Relaxed point defects in BaSrTi2O6 (I4mm)

Each is one defect in a periodic cell, named by the atoms that it adds and removes. Nearby atoms may have rearranged, and its site needn't be the most stable one. Unless it was free, the lattice is the bulk crystal's, which may come from another functional.

Ca in place of one Ti atom (Ba6CaO36Sr6Ti11, charge -2), loosely relaxed in r2SCAN:
60
Lattice="2.7871 -8.3613 -4.0103 8.3613 -2.7871 4.0103 -2.7871 -8.3613 4.0103" pbc="T T T"
Ba 2.799 -8.354 -3.965
Ti 2.804 -11.149 -2.023
O 4.198 -9.812 -1.992
Ca 2.775 -5.573 -1.951
O 1.36 -7.215 -1.766
O 4.278 -7.128 -1.804
Sr 2.805 -13.924 -0.016
Ba 0 -11.176 0.031
Ba 5.592 -11.138 0.041
Sr 2.817 -8.394 0.031
Ba 0 -5.571 0.022
Ba 5.551 -5.564 0.027
O 5.571 -13.981 0.109
O 8.361 -11.067 0.096
O 2.779 -11.019 0.058
O -0.04 -8.475 0.101
O 5.659 -8.423 0.104
O 0.056 -2.832 0.074
O 2.748 -5.338 0.247
O 9.473 -6.979 1.863
Ti 2.816 -16.712 2.004
Ti 5.586 -13.915 2.019
O 9.692 -12.658 1.981
O 4.165 -12.554 1.982
Ti 8.361 -11.157 1.992
Ti 2.806 -11.129 1.971
Ti 0.016 -8.357 1.977
Ti 5.594 -8.337 2.033
O 4.095 -7.013 1.987
Ti 2.791 -5.554 2.049
O -1.364 -4.222 2.038
O 4.179 -1.452 2.03
O 4.223 -15.373 2.121
O 6.958 -15.324 2.099
O 6.933 -12.565 2.052
O 1.478 -12.379 2.056
O -1.364 -9.811 2.136
O 4.223 -9.754 2.101
O 6.969 -9.764 2.13
O 1.421 -9.699 2.104
O 1.337 -6.95 2.056
O 6.843 -6.883 2.082
O 6.944 -4.15 2.143
O 1.34 -4.203 2.226
O 4.214 -4.216 2.181
O 8.446 -16.785 3.876
Sr 5.553 -16.721 3.973
Sr 0.043 -11.073 4.042
Sr 5.577 -11.107 4.008
Ba 2.807 -8.354 4.044
O 5.557 -8.3 4.037
Sr 5.589 -5.584 4.033
O 5.502 -13.779 4.065
O 2.815 -11.178 4.109
O 0.004 -8.308 4.089
Ti 5.581 -13.905 6.007
Ti 2.807 -11.146 6.007
O 4.152 -9.751 6.035
O 6.929 -9.827 5.954
Ti 5.589 -8.367 6.045

Ca in place of one Ti atom (Ba6CaO36Sr6Ti11), loosely relaxed in r2SCAN:
60
Lattice="2.7871 -8.3613 -4.0103 8.3613 -2.7871 4.0103 -2.7871 -8.3613 4.0103" pbc="T T T"
Ba 2.806 -8.322 -3.948
Ti 2.776 -11.161 -1.885
O 4.1 -9.723 -1.887
Ti 5.627 -8.296 -1.865
O 1.35 -7.177 -1.915
O 0.261 -13.876 -0.22
Sr 2.876 -13.994 -0.065
O 5.522 -13.978 0.021
O 2.655 -11.248 0.014
Ba 5.584 -11.146 0.041
O 8.351 -11.121 0.003
Sr 2.812 -8.353 0.045
O 5.649 -8.378 0.035
Sr 8.32 -8.385 0.01
Ba 0.059 -5.551 0.007
O 0.078 -2.747 0.002
Ba 5.68 -5.594 0.123
O 2.875 -5.474 0.108
Sr 2.647 -2.447 0.213
Ca -0.027 -13.927 1.896
O 3.951 -12.668 1.902
O 4.173 -9.782 1.934
O 1.43 -7.015 1.906
O 1.623 -15.339 1.995
O 7.003 -15.29 1.991
O 9.662 -12.647 1.969
O 6.864 -12.536 1.989
O 1.36 -9.923 2.048
O -1.394 -9.752 2.042
O 6.968 -9.742 2.03
Ti 0.018 -8.32 2.036
O 4.128 -7.037 2.021
O 4.161 -1.479 1.971
O 4.302 -15.443 2.092
Ti 5.567 -13.914 2.102
Ti 8.363 -11.165 2.09
Ti 2.92 -11.036 2.12
Ti 5.644 -8.307 2.099
O 6.855 -6.912 2.147
Ti 8.398 -5.512 2.124
O 4.226 -4.252 2.14
O 1.387 -4.191 2.065
O 6.971 -4.13 2.056
Ti 5.624 -2.753 2.107
Ti 2.882 -5.539 2.173
O 0.822 -12.732 3.433
Ba 8.308 -13.915 4.03
O 5.523 -13.792 3.957
O 8.339 -11.237 4.015
O 2.96 -11.133 3.987
O 5.54 -8.459 3.977
O 0.036 -8.305 3.961
Sr 5.642 -11.132 4.127
Ba 2.798 -8.359 4.063
Sr 5.618 -5.527 4.089
O 6.665 -15.314 5.783
O 6.988 -6.97 5.843
O 6.995 -9.805 5.92
Ti 5.609 -8.3 5.999
O 4.163 -9.719 6.09

Ca in place of one Ti atom (Ba6CaO36Sr6Ti11, charge +2), loosely relaxed in r2SCAN:
60
Lattice="2.7871 -8.3613 -4.0103 8.3613 -2.7871 4.0103 -2.7871 -8.3613 4.0103" pbc="T T T"
Ti 2.792 -11.166 -2.005
O 4.209 -9.816 -1.979
O 7.007 -9.799 -1.957
Ti 5.549 -8.427 -2.02
O 1.469 -9.579 -1.869
O 2.042 -6.641 -0.389
Sr 8.255 -8.362 -0.077
Sr 2.799 -13.953 0.003
Ba -0.018 -11.159 0.036
O 2.811 -11.194 0.019
Ba 5.629 -11.159 0.033
O 5.6 -8.385 0.023
Ba 5.523 -5.608 0.015
O 5.545 -13.919 0.069
O 8.462 -11.039 0.15
Sr 2.997 -8.687 0.123
O 2.704 -5.506 0.169
O 1.551 -15.431 1.916
O 6.941 -15.292 1.936
Ca 0.002 -13.916 1.902
O 4.224 -15.378 2.03
O 9.691 -15.269 2.024
O 4.189 -12.571 2.015
O 6.981 -12.556 2.02
Ti 2.837 -11.212 2.031
O 4.273 -9.791 2.046
O 1.419 -9.697 1.959
O 7.134 -9.667 2.034
Ti 5.616 -8.359 2.027
Ti 0.05 -8.335 1.987
O 4.102 -6.997 2.024
O 6.861 -6.897 2.03
O 4.134 -4.223 2.03
Ti 5.518 -14.025 2.078
O 1.461 -12.394 2.053
Ti 8.246 -11.287 2.054
O 9.539 -6.899 2.06
O 1.355 -4.169 2.084
O 6.889 -4.174 2.067
O 1.303 -6.907 2.165
Ti 2.802 -5.609 2.223
O 8.131 -16.764 3.808
O 5.52 -13.908 4.012
O 2.781 -11.171 4.043
Sr -0.023 -11.111 3.994
O 8.294 -11.124 4.034
O 0.027 -8.487 4.006
Ba -2.763 -8.389 3.98
Ba 2.787 -8.404 4.005
O 5.559 -8.351 3.968
Sr 5.586 -5.595 4.001
Sr 5.564 -11.132 4.053
Ba 8.233 -8.254 4.098
O 8.29 -5.52 4.094
O 4.175 -9.811 5.91
Ti 5.552 -13.909 6.003
O 6.912 -12.512 6.021
Ti 2.803 -11.135 5.952
O 6.946 -9.729 6.025
Ti 5.549 -8.371 6.015

Ca in place of one Ti atom (Ba6CaO36Sr6Ti11, charge +1, atomic moments summing to 0.9 μB), loosely relaxed in r2SCAN:
60
Lattice="2.7871 -8.3613 -4.0103 8.3613 -2.7871 4.0103 -2.7871 -8.3613 4.0103" pbc="T T T"
Ba 2.801 -8.311 -3.958
Ti 2.771 -11.139 -1.898
O 4.122 -9.717 -1.903
Ti 5.633 -8.289 -1.86
O 1.335 -7.151 -1.916
O 3.507 -4.465 -0.45
O 0.233 -13.881 -0.229
Sr 2.869 -13.993 -0.07
O 5.525 -13.987 0.044
O 2.687 -11.24 0.014
Ba 5.586 -11.135 0.045
O 8.357 -11.101 0.004
Sr 2.79 -8.394 0.041
O 5.655 -8.382 0.04
Sr 8.345 -8.37 0.023
Ba 0.041 -5.541 -0.002
O 0.066 -2.739 0.017
Ba 5.715 -5.591 0.129
O 2.86 -5.544 0.132
Sr 2.654 -2.4 0.199
Ca -0.043 -13.962 1.865
O 3.961 -12.665 1.914
O 1.433 -7.003 1.916
O 1.631 -15.317 2.04
O 7.007 -15.284 1.993
O 9.689 -12.626 1.986
O 6.881 -12.541 1.988
O 1.351 -9.925 2.042
O 4.176 -9.767 1.967
O 6.959 -9.738 2.042
Ti 0.013 -8.3 2.029
O 4.126 -7.016 1.964
O 1.416 -4.194 2.04
O 4.168 -1.466 1.973
O 4.31 -15.435 2.116
Ti 5.579 -13.918 2.11
Ti 8.354 -11.158 2.088
Ti 2.92 -11.033 2.109
O -1.391 -9.719 2.053
Ti 5.661 -8.303 2.075
O 6.899 -6.911 2.095
Ti 8.413 -5.494 2.135
O 6.976 -4.125 2.056
Ti 5.617 -2.752 2.115
Ti 2.855 -5.529 2.231
O 4.226 -4.256 2.158
Ba 8.321 -13.91 4.023
O 5.552 -13.794 3.972
O 2.875 -11.177 3.981
O 8.337 -11.223 4.018
O 5.548 -8.38 3.956
O 0.039 -8.281 3.966
Sr 5.622 -11.116 4.124
Ba 2.797 -8.372 4.061
Sr 5.633 -5.519 4.088
O 6.736 -15.269 5.846
O 6.995 -9.786 5.901
O 7 -6.958 5.869
O 4.173 -9.724 6.048
Ti 5.601 -8.3 5.989

Ca in place of one Ti atom (Ba6CaO36Sr6Ti11), loosely relaxed in HSE06:
60
Lattice="2.7871 -8.3613 -4.0103 8.3613 -2.7871 4.0103 -2.7871 -8.3613 4.0103" pbc="T T T"
Ba 2.811 -8.335 -3.957
Ti 2.776 -11.16 -1.87
O 4.114 -9.732 -1.902
Ti 5.621 -8.286 -1.856
O 1.338 -7.179 -1.926
O 3.558 -4.423 -0.542
O 0.25 -13.873 -0.227
Sr 2.884 -14.003 -0.071
O 2.666 -11.24 -0.003
Ba 5.586 -11.137 0.037
O 8.353 -11.126 0.002
O 5.645 -8.371 0.027
Sr 8.304 -8.373 0.009
Ba 0.058 -5.547 0.008
O 0.076 -2.752 -0.016
Sr 2.81 -8.361 0.053
Ba 5.661 -5.586 0.126
O 2.871 -5.524 0.121
Sr 2.666 -2.447 0.213
Ca -0.048 -13.943 1.899
O 3.941 -12.665 1.899
O 4.177 -9.779 1.94
O 1.431 -7.032 1.913
O 1.629 -15.348 1.989
O 7.008 -15.287 1.989
O 9.67 -12.643 1.973
O 6.858 -12.544 1.98
O 1.374 -9.941 2.042
O -1.399 -9.748 2.022
O 6.97 -9.744 2.029
Ti 0.014 -8.302 2.034
O 4.137 -7.037 2.033
O 4.179 -1.482 1.98
O 4.299 -15.439 2.091
Ti 5.554 -13.896 2.109
Ti 8.366 -11.154 2.085
Ti 2.934 -11.019 2.14
Ti 5.652 -8.293 2.118
O 6.859 -6.92 2.126
Ti 8.413 -5.507 2.137
O 4.218 -4.255 2.146
O 1.387 -4.189 2.062
O 6.965 -4.131 2.053
Ti 5.634 -2.747 2.121
Ti 2.889 -5.536 2.185
O 5.515 -13.793 3.933
Ba 8.307 -13.902 4.017
O 8.343 -11.238 4.012
O 2.951 -11.135 3.986
O 5.548 -8.451 3.975
O 0.041 -8.32 3.951
O 2.731 -5.616 4.017
Sr 5.642 -11.115 4.131
Ba 2.796 -8.356 4.071
Sr 5.623 -5.52 4.096
O 6.666 -15.294 5.778
O 6.99 -6.969 5.848
O 7.01 -9.805 5.925
Ti 5.594 -8.281 6.016
O 4.175 -9.726 6.081

Ca in place of one Ti atom (Ba6CaO36Sr6Ti11, charge -2), relaxed in HSE06:
60
Lattice="2.7871 -8.3613 -4.0103 8.3613 -2.7871 4.0103 -2.7871 -8.3613 4.0103" pbc="T T T"
Ba 2.796 -8.356 -3.975
Ti 2.798 -11.15 -2.052
O 4.195 -9.805 -1.972
O 6.977 -9.809 -1.96
Ca 2.775 -5.578 -1.965
O 1.347 -7.211 -1.78
O 4.293 -7.132 -1.805
Sr 2.799 -13.931 -0.051
Ba -0.003 -11.177 0.021
Ba 5.583 -11.14 0.031
Sr 2.814 -8.409 0.017
Ba -0.011 -5.574 0.015
Ba 5.561 -5.569 0.026
O 5.566 -13.977 0.121
O 8.356 -11.076 0.112
O 2.778 -11.034 0.079
O -0.03 -8.466 0.121
O 5.661 -8.418 0.126
O 0.062 -2.826 0.092
O 2.746 -5.373 0.251
O 9.488 -6.954 1.897
Ti 2.811 -16.716 1.985
Ti 5.579 -13.919 1.991
O 9.708 -12.652 2.002
O 4.17 -12.546 2.002
Ti 8.358 -11.156 1.971
Ti 2.798 -11.137 1.95
Ti 0.011 -8.362 1.958
Ti 5.586 -8.347 2.017
O 4.108 -6.999 2.011
Ti 2.791 -5.553 2.03
O -1.357 -4.217 2.034
O 4.231 -15.375 2.125
O 6.958 -15.319 2.094
O 6.927 -12.569 2.065
O 1.475 -12.358 2.084
O -1.369 -9.799 2.139
O 6.968 -9.767 2.133
O 1.424 -9.692 2.107
O 4.223 -9.748 2.104
O 1.336 -6.944 2.072
O 6.855 -6.889 2.092
O 1.344 -4.201 2.217
O 4.209 -4.211 2.176
O 6.938 -4.146 2.159
O 8.443 -16.776 3.863
Sr 5.546 -16.715 3.955
Sr 0.038 -11.078 4.027
Sr 5.576 -11.109 3.991
Ba 2.805 -8.358 4.034
O 5.561 -8.309 4.046
Sr 5.587 -5.591 4.016
O 5.502 -13.788 4.082
O 2.821 -11.17 4.13
O 0.007 -8.325 4.11
Ti 5.573 -13.911 5.972
Ti 2.807 -11.147 5.99
O 6.945 -9.816 5.976
O 4.155 -9.748 6.048
Ti 5.586 -8.366 6.039

Ca in place of one Ti atom (Ba6CaO36Sr6Ti11, charge -1, atomic moments summing to 0.9 μB), loosely relaxed in HSE06:
60
Lattice="2.7871 -8.3613 -4.0103 8.3613 -2.7871 4.0103 -2.7871 -8.3613 4.0103" pbc="T T T"
Ti 2.869 -11.216 -2.045
Ca 2.752 -5.615 -1.966
O 1.363 -9.756 -1.939
O 4.183 -9.765 -1.936
O 6.997 -9.793 -1.93
O 4.375 -7.054 -1.908
O 1.488 -7.445 -1.768
Sr 2.766 -13.981 -0.026
Ba -0.019 -11.174 0.043
Ba 5.573 -11.142 0.026
Ba -0.022 -5.574 0.038
Ba 5.561 -5.564 0.014
O 5.561 -13.948 0.113
O 2.796 -11.073 0.08
O 8.357 -11.086 0.107
Sr 2.858 -8.433 0.088
O 5.627 -8.382 0.129
O 0.079 -2.788 0.104
O 2.746 -5.442 0.253
Ti 2.792 -11.156 1.947
Ti -0.007 -8.369 1.948
O 9.478 -6.975 1.933
Ti 2.786 -16.741 1.97
O 9.752 -15.212 2.007
Ti 5.547 -13.952 1.98
O 4.177 -12.541 2.03
Ti 8.239 -11.141 1.953
O 1.447 -9.669 2.045
Ti 5.57 -8.327 2.026
O -1.375 -6.954 2.032
Ti 2.79 -5.601 2.031
O 4.264 -15.368 2.106
O 6.965 -15.302 2.06
O 6.958 -12.551 2.056
O 1.446 -12.346 2.106
O -1.366 -9.788 2.119
O 4.259 -9.753 2.102
O 7.05 -9.696 2.08
O 4.126 -6.99 2.052
O 1.351 -6.934 2.09
O 6.852 -6.864 2.102
O 6.948 -4.13 2.13
O 1.347 -4.19 2.182
O 4.205 -4.202 2.152
Sr 5.51 -16.692 3.925
O 8.42 -16.724 3.862
Sr 0.045 -11.095 3.984
Sr 5.536 -11.123 4.027
Ba -2.777 -8.361 4.01
Ba 2.793 -8.374 4.031
O 5.589 -8.328 4.043
Sr 5.568 -5.609 3.991
O 5.52 -13.817 4.077
O 8.249 -11.199 4.136
O 2.804 -11.15 4.127
O 0.025 -8.387 4.104
Ti 5.56 -13.925 5.969
Ti 2.771 -11.166 5.987
O 4.18 -9.735 6.04
Ti 5.535 -8.377 6.043

Ca in place of one Ti atom (Ba6CaO36Sr6Ti11, charge +1, atomic moments summing to 0.9 μB), loosely relaxed in HSE06:
60
Lattice="2.7871 -8.3613 -4.0103 8.3613 -2.7871 4.0103 -2.7871 -8.3613 4.0103" pbc="T T T"
Ba 2.806 -8.324 -3.965
Ti 2.773 -11.146 -1.894
O 4.131 -9.717 -1.915
Ti 5.618 -8.269 -1.852
O 3.414 -4.523 -0.413
O 0.244 -13.878 -0.24
Sr 2.871 -13.99 -0.083
O 5.521 -13.991 0.042
O 2.697 -11.229 -0.002
Ba 5.59 -11.126 0.04
O 8.363 -11.114 0.003
O 5.649 -8.378 0.035
Sr 8.311 -8.367 0.017
Ba 0.016 -5.54 0.009
O 0.074 -2.74 0.002
Sr 2.78 -8.431 0.05
O 2.838 -5.58 0.122
Ba 5.731 -5.572 0.134
Ca -0.048 -13.975 1.83
O 3.953 -12.666 1.914
O 1.421 -7.01 1.926
O 1.644 -15.294 2.045
O 7.01 -15.286 1.991
O 9.698 -12.626 1.989
O 6.874 -12.547 1.984
O 1.368 -9.935 2.027
O 4.187 -9.776 1.983
O -1.391 -9.723 2.045
O 6.964 -9.741 2.039
Ti 0.011 -8.277 2.025
O 4.125 -7.013 1.957
O 1.424 -4.205 2.032
O 4.187 -1.465 1.988
O 4.311 -15.437 2.116
Ti 5.572 -13.905 2.124
Ti 8.351 -11.142 2.089
Ti 2.934 -11.022 2.118
O 9.688 -9.943 2.085
Ti 5.656 -8.279 2.09
O 6.896 -6.92 2.087
Ti 8.443 -5.49 2.144
Ti 5.62 -2.751 2.133
O 4.227 -4.268 2.155
Ti 2.865 -5.535 2.256
Ba 8.318 -13.897 4.014
O 5.549 -13.802 3.96
O 2.841 -11.186 3.974
O 8.343 -11.222 4.015
O 5.557 -8.378 3.958
O 0.038 -8.279 3.962
Sr 5.63 -11.106 4.131
Ba 2.793 -8.368 4.067
Sr 5.646 -5.509 4.101
Sr -0.095 -10.731 4.212
O 6.749 -15.263 5.852
O 7.01 -9.787 5.903
O 7.008 -6.953 5.868
O 4.183 -9.729 6.035
Ti 5.579 -8.283 5.997
O 4.19 -12.482 6.061
